Relaxed structures from a DFT study of the asymmetric 52.2° grain boundary (3 -4 0)/(2 -11 10) (Σ75) in L12 Al3Sc

They can include metastable forms and reference structures, such as a clean host or a free molecule. Learned potentials proposed many of the starting structures, and made any amorphous part.

A form of the boundary (360 Al and 120 Sc atoms), relaxed in r2SCAN:
480
Lattice="12.2598 0 -0.0055 -4.0866 20.433 0.0008 2.6983 8.4541 33.5631" pbc="T T T"
Sc 0 0 0
Sc 8.18 0.005 0.003
Al -2.043 10.216 0
Al 2.041 10.213 0.006
Al 2.052 7.341 0.405
Al 6.144 7.35 0.371
Al 10.23 7.351 0.381
Al -0.004 17.575 0.426
Al 4.069 17.577 0.422
Al 8.156 17.576 0.42
Al 2.059 4.491 0.809
Al 6.14 4.496 0.798
Al 10.23 4.493 0.809
Sc 4.071 14.713 0.836
Sc 8.163 14.72 0.845
Sc -0.014 14.718 0.854
Al 2.044 1.631 1.225
Al 6.132 1.629 1.228
Al 10.217 1.637 1.23
Al 4.084 11.847 1.235
Al 8.176 11.857 1.225
Al 0.007 11.851 1.258
Sc 0.017 8.983 1.643
Sc 4.093 8.978 1.621
Sc 8.193 8.991 1.605
Al 2.034 19.212 1.649
Al -2.058 19.205 1.656
Al 6.105 19.225 1.658
Al 0.021 6.123 2.023
Al 4.1 6.116 2.029
Al 8.194 6.123 2
Al 2.023 16.342 2.079
Al 6.101 16.345 2.075
Al -2.059 16.353 2.07
Sc 4.106 3.263 2.449
Sc 8.17 3.274 2.448
Sc 0.012 3.279 2.455
Al -2.035 13.509 2.5
Al 2.03 13.474 2.487
Al 6.121 13.482 2.451
Al 2.049 10.606 2.884
Al 6.14 10.617 2.858
Al 10.254 10.637 2.856
Al -0.009 20.839 2.863
Al 4.067 20.857 2.921
Al 8.151 20.856 2.897
Al 6.158 7.728 3.189
Al 10.246 7.764 3.236
Al 2.066 7.749 3.277
Sc -0.002 17.982 3.314
Sc 4.045 17.977 3.289
Sc 8.117 17.988 3.277
Al 2.087 4.894 3.694
Al 6.144 4.917 3.661
Al 10.233 4.895 3.696
Al -0.011 15.107 3.743
Al 4.054 15.101 3.695
Al 8.145 15.131 3.719
Al 2.032 2.047 4.096
Al 10.205 2.049 4.099
Al 6.125 2.061 4.126
Sc 4.075 12.234 4.083
Sc 8.198 12.27 4.072
Sc 0.037 12.248 4.159
Al 4.104 9.364 4.462
Al 8.25 9.421 4.451
Al -2.089 19.601 4.53
Al 0.038 9.384 4.563
Al 2.04 19.63 4.56
Al 6.042 19.668 4.554
Sc 8.217 6.564 4.836
Sc 0.033 6.528 4.865
Sc 4.123 6.553 4.9
Al -2.091 16.716 4.898
Al 6.026 16.773 4.947
Al 2.02 16.723 4.97
Al 0.043 3.725 5.325
Al 8.197 3.771 5.3
Al 6.092 13.895 5.295
Al 4.147 3.736 5.378
Al 2.035 13.838 5.363
Al -2.016 13.912 5.425
Al 10.272 11.032 5.702
Al 6.123 11.085 5.7
Sc -0.003 21.235 5.675
Al 2.103 10.898 5.817
Al 6.275 8.204 5.867
Sc 8.128 21.274 5.862
Sc 3.983 21.392 5.935
Al 10.224 8.187 6.078
Al 8.048 18.43 6.077
Al 0.005 18.324 6.206
Al 3.977 18.386 6.185
Al 2.075 8.103 6.277
Sc 4.002 15.387 6.545
Al 6.254 5.301 6.62
Sc 7.974 15.654 6.621
Al 10.313 2.69 6.733
Al 2.143 5.303 6.673
Al 10.111 5.426 6.703
Sc 0.05 15.516 6.665
Al 2.116 2.558 6.841
Al 8.221 12.817 6.837
Al 4.051 12.496 7.012
Al 0.29 12.665 7.207
Al 5.788 2.532 7.294
Sc 4.379 9.446 7.272
Sc 8.133 9.956 7.291
Al -2.066 19.913 7.296
Al 5.9 19.974 7.41
Sc -0.062 9.765 7.534
Al -2.136 17.216 7.545
Al 1.938 19.839 7.459
Al 0 6.937 7.581
Al 8.173 3.389 7.995
Al 4.154 6.554 8.032
Al 2.178 17.068 7.982
Al 6.103 13.933 8.115
Al 5.47 17.287 8.103
Sc 12.298 4.169 8.305
Al 10.372 11.799 8.286
Al 10.067 14.457 8.332
Al 6.802 7.457 8.354
Al -0.143 21.393 8.454
Al 9.674 8.147 8.703
Al 2.501 10.734 8.741
Sc 7.934 18.687 8.826
Al 1.701 14.327 8.922
Al -3.174 21.85 8.853
Al 5.522 11.321 9.001
Al 3.545 21.322 8.952
Sc -0.156 18.431 9.171
Sc 3.286 3.762 9.257
Al 6.074 4.761 9.335
Sc 6.224 22.19 9.311
Al 8.027 12.145 9.361
Al 4.168 15.13 9.503
Sc 8.841 5.608 9.659
Sc 1.954 7.696 9.697
Al 6.979 15.905 9.725
Al 11.497 6.62 9.956
Al 4.671 8.644 9.989
Al 9.542 16.749 10.03
Al 2.668 18.856 10.034
Al 5.459 19.633 10.174
Sc 7.403 9.49 10.32
Al 10.122 10.344 10.347
Sc 0.5 11.616 10.369
Al 3.353 12.572 10.537
Al 1.402 22.561 10.471
Al -1.242 21.577 10.721
Al 8.193 3.087 10.776
Al 8.002 20.581 10.797
Al 8.884 14.247 10.903
Sc -0.613 15.201 10.933
Al 10.869 4.052 10.959
Al 1.357 5.051 10.99
Al 4.006 6.01 11.009
Sc 6.108 13.402 10.951
Al 2.05 16.314 10.976
Al 6.752 6.908 11.236
Sc 4.809 17.189 11.366
Al 9.476 7.83 11.471
Al -0.048 8.882 11.477
Al 2.615 9.876 11.602
Al 7.521 18.043 11.558
Al 0.711 19.964 11.635
Sc -2.079 19.041 11.741
Al 5.359 10.797 11.847
Sc 3.437 20.974 11.868
Al 8.119 11.686 12.081
Al 10.854 12.687 12.147
Al 6.108 21.951 12.122
Sc 8.871 22.882 12.099
Al 3.394 3.433 12.201
Al 1.334 13.657 12.218
Sc 6.098 4.354 12.309
Al 4.052 14.645 12.407
Al 8.827 5.273 12.534
Al 6.824 15.543 12.612
Sc 11.55 6.278 12.729
Al 2.004 7.231 12.713
Al 0.039 17.451 12.694
Al 9.594 16.455 12.768
Sc 4.71 8.186 12.854
Al 2.732 18.401 12.949
Al 7.43 9.106 13.114
Al 5.469 19.351 13.123
Sc 10.172 10.064 13.211
Al 0.634 11.061 13.303
Al 8.189 20.308 13.411
Al -1.364 21.244 13.447
Al 1.324 22.19 13.433
Sc 3.355 12.029 13.462
Al 6.093 12.945 13.691
Al 4.044 23.158 13.654
Al 10.888 3.666 13.794
Sc 8.838 13.884 13.807
Al 1.358 4.637 13.869
Al -0.679 14.855 13.89
Al 4.052 5.596 13.968
Sc 2.026 15.832 14.016
Al 6.769 6.531 14.136
Al 4.757 16.776 14.215
Al 9.498 7.483 14.328
Al 12.234 8.459 14.418
Sc 7.501 17.699 14.389
Al 2.667 9.409 14.506
Al 10.234 18.646 14.528
Sc 0.683 19.608 14.593
Al 5.4 10.35 14.7
Al 3.387 20.574 14.741
Al 8.146 11.294 14.891
Sc 6.103 21.531 14.949
Al 10.875 12.265 14.993
Al 8.843 22.497 15.037
Al 1.321 13.227 15.097
Sc -0.69 23.444 15.114
Al 6.104 3.956 15.247
Al 4.053 14.187 15.27
Sc 8.829 4.898 15.416
Al 6.801 15.119 15.451
Al 11.552 5.858 15.562
Sc 2.012 6.811 15.64
Al 9.536 16.065 15.593
Al -0.004 17.033 15.689
Al 4.73 7.762 15.757
Al 2.718 17.992 15.827
Sc 7.454 8.703 15.956
Al 5.438 18.937 15.999
Al 10.182 9.669 16.089
Sc 0.641 10.633 16.194
Al 8.165 19.89 16.18
Al 3.365 11.591 16.321
Al -1.364 20.851 16.271
Al 1.356 21.811 16.357
Sc 6.098 12.529 16.5
Al 4.069 22.764 16.537
Al 8.839 13.474 16.663
Al 6.793 23.706 16.687
Al 13.601 4.226 16.777
Sc 11.558 14.443 16.777
Al 4.079 5.181 16.871
Al 2.033 15.413 16.895
Al 6.802 6.123 17.022
Sc 4.774 16.358 17.058
Al 9.516 7.076 17.201
Al 7.507 17.296 17.237
Al 12.236 8.036 17.288
Al 2.706 8.997 17.379
Sc 10.231 18.254 17.364
Al 0.689 19.218 17.47
Al 5.433 9.95 17.559
Sc 3.417 20.184 17.602
Al 8.153 10.895 17.731
Al 6.141 21.125 17.802
Al 10.876 11.855 17.869
Sc 8.86 22.076 17.918
Al 1.335 12.822 17.965
Al -0.681 23.029 17.997
Al 4.071 13.768 18.107
Sc 2.043 23.989 18.143
Al 6.819 14.7 18.288
Al 4.767 24.931 18.311
Sc 11.562 5.443 18.444
Al 2.028 6.391 18.521
Al 9.551 15.66 18.461
Sc 4.768 7.356 18.61
Al -0.004 16.623 18.565
Al 2.725 17.593 18.668
Al 7.484 8.313 18.817
Al 5.471 18.537 18.858
Sc 10.189 9.279 18.966
Al 0.637 10.242 19.03
Al 8.204 19.478 19.053
Al -1.362 20.428 19.141
Sc 3.37 11.188 19.17
Al 1.374 21.404 19.23
Al 6.114 12.111 19.343
Al 4.103 22.356 19.423
Sc 8.846 13.056 19.543
Al 6.82 23.291 19.591
Al 11.55 14.032 19.668
Al 9.514 24.25 19.689
Sc 2.033 15.003 19.752
Al -0.017 25.221 19.765
Al 6.827 5.729 19.904
Al 4.778 15.942 19.868
Al 9.547 6.697 20.125
Al 12.236 7.643 20.112
Al 2.683 8.579 20.147
Sc 7.516 16.858 20.097
Al 10.238 17.827 20.255
Sc 0.699 18.823 20.347
Al 5.403 9.536 20.435
Al 3.442 19.781 20.444
Al 8.139 10.486 20.61
Sc 6.162 20.701 20.705
Al 1.277 12.432 20.79
Al 8.867 21.656 20.846
Sc -0.678 22.609 20.83
Al 10.832 11.436 20.864
Al 4.048 13.344 20.947
Al 2.044 23.614 21.025
Al 6.82 14.242 21.151
Sc 4.773 24.533 21.249
Al 9.537 15.23 21.34
Al 4.763 6.936 21.436
Al 0.018 16.2 21.411
Al 7.477 25.455 21.357
Sc 2 6.005 21.46
Al 2.752 17.201 21.477
Sc 7.434 7.914 21.69
Al 5.513 18.09 21.712
Sc 12.951 9.846 21.817
Al 10.161 8.924 21.923
Al 3.35 10.844 22
Al 8.257 19.011 21.957
Al 10.919 20.005 22.081
Al 1.396 21.057 22.087
Sc 6.063 11.698 22.192
Al 4.12 21.98 22.323
Al 6.866 22.877 22.549
Al 8.822 12.574 22.582
Sc 11.484 13.686 22.625
Sc 4.764 15.486 22.607
Al 9.515 23.837 22.569
Al 0.003 24.835 22.599
Al 1.987 14.64 22.655
Al 12.114 7.31 22.837
Al 2.87 8.306 22.762
Al 2.678 25.8 22.782
Al 7.518 16.315 23.021
Al 9.47 6.326 23.088
Sc 10.371 17.272 23.189
Al 0.749 18.543 23.211
Sc 3.469 19.397 23.238
Al 5.413 9.254 23.384
Al 8.203 10.031 23.525
Al 1.33 12.138 23.529
Al 6.201 20.243 23.569
Al -0.626 22.267 23.602
Al 3.893 12.982 23.833
Sc 8.918 21.191 23.861
Sc 2.031 23.279 23.899
Al 6.703 13.757 24.056
Sc 4.648 6.697 24.247
Al 2.845 16.742 24.197
Al 4.798 24.126 24.224
Sc 7.585 25.125 24.302
Sc 11.028 10.456 24.387
Al 7.327 7.565 24.606
Al 9.17 14.561 24.636
Al 5.349 17.566 24.557
Al 14.045 7.037 24.705
Sc 2.937 10.2 24.733
Al 8.371 18.153 24.817
Al 1.197 20.74 24.855
Al 11.014 7.494 25.105
Al 0.805 14.43 25.226
Al 4.07 21.43 25.205
Al 0.5 17.088 25.272
Sc -1.426 24.718 25.253
Al 4.768 14.954 25.443
Al 5.402 11.6 25.456
Al 6.717 22.333 25.526
Al 8.694 11.819 25.576
Al 2.699 25.498 25.564
Al 13.008 11.671 26.013
Sc 10.934 19.122 26.025
Al 10.871 21.95 25.978
Al 4.972 8.913 26.148
Al 8.934 9.048 26.099
Al 12.938 8.974 26.262
Sc 2.739 18.931 26.268
Sc 6.493 19.441 26.286
Al 5.083 26.355 26.264
Al 10.582 16.222 26.351
Al 6.82 16.391 26.546
Al 2.65 16.07 26.721
Al 8.755 26.329 26.717
Al 0.559 26.197 26.826
Sc 2.898 13.233 26.937
Sc 10.821 13.371 26.893
Al 0.76 23.461 26.856
Al 4.618 23.586 26.939
Al 8.728 23.585 26.885
Sc 6.87 13.5 27.014
Al 8.796 20.784 27.281
Al 6.895 10.501 27.374
Al 10.866 10.563 27.352
Al 2.824 10.457 27.481
Al 0.648 20.7 27.481
Sc 6.888 7.495 27.624
Sc 2.743 7.613 27.696
Al 8.769 17.989 27.741
Al 4.597 20.684 27.692
Sc 10.875 7.652 27.883
Al 4.749 17.803 27.858
Al 0.6 17.855 27.857
Al 12.888 14.975 28.133
Al 8.837 15.049 28.195
Al 6.724 25.151 28.18
Al 10.829 25.163 28.233
Al 4.779 14.992 28.263
Al 2.675 25.116 28.259
Al 4.845 12.114 28.611
Al 8.851 12.165 28.588
Al 12.962 12.171 28.66
Sc 2.655 22.323 28.722
Sc 6.748 22.334 28.658
Sc 10.838 22.359 28.693
Al 4.83 9.219 29.005
Al 8.831 9.257 28.998
Al 12.961 9.286 29.028
Al 10.833 19.504 28.996
Al 2.622 19.466 29.107
Al 6.767 19.523 29.097
Sc 10.834 16.639 29.399
Al 4.746 26.826 29.432
Sc 2.673 16.617 29.487
Sc 6.797 16.653 29.475
Al 0.666 26.839 29.459
Al 8.839 26.84 29.463
Al 2.726 13.756 29.839
Al 10.883 13.78 29.815
Al 6.818 13.786 29.864
Al 0.639 23.992 29.862
Al 4.727 23.97 29.897
Al 8.785 23.993 29.864
Sc 10.874 10.905 30.244
Sc 2.754 10.899 30.282
Sc 6.826 10.91 30.27
Al 0.625 21.123 30.322
Al 8.805 21.138 30.282
Al 4.714 21.159 30.369
Al 6.804 8.03 30.638
Al 2.72 8.031 30.661
Al 10.88 8.048 30.695
Al 0.618 18.251 30.703
Al 4.732 18.271 30.701
Al 8.823 18.281 30.675
Al 4.751 15.405 31.107
Al 8.841 15.413 31.071
Al 12.907 15.378 31.059
Sc 2.702 25.613 31.11
Sc 6.766 25.624 31.109
Sc 10.86 25.608 31.103
Al 4.77 12.543 31.483
Al 8.849 12.545 31.48
Al 12.931 12.534 31.488
Al 6.772 22.771 31.529
Al 10.851 22.765 31.536
Al 2.678 22.764 31.559
Al 4.767 9.663 31.9
Al 8.837 9.675 31.909
Al 12.929 9.682 31.903
Sc 6.778 19.909 31.937
Sc 10.854 19.904 31.915
Sc 2.678 19.896 31.954
Al 2.696 17.03 32.333
Al 6.788 17.04 32.323
Al 10.865 17.036 32.301
Al 0.654 27.25 32.328
Al 4.739 27.258 32.33
Al 8.828 27.256 32.333
Sc 2.709 14.167 32.714
Sc 6.8 14.174 32.723
Sc 10.886 14.17 32.704
Al 0.641 24.394 32.75
Al 8.813 24.397 32.749
Al 4.731 24.392 32.76
Al 2.716 11.311 33.138
Al 6.802 11.31 33.137
Al 10.875 11.312 33.132
Al 0.641 21.536 33.177
Al 4.727 21.537 33.188
Al 8.819 21.546 33.153
Al 8.831 18.674 33.553
Sc 2.691 28.882 33.555
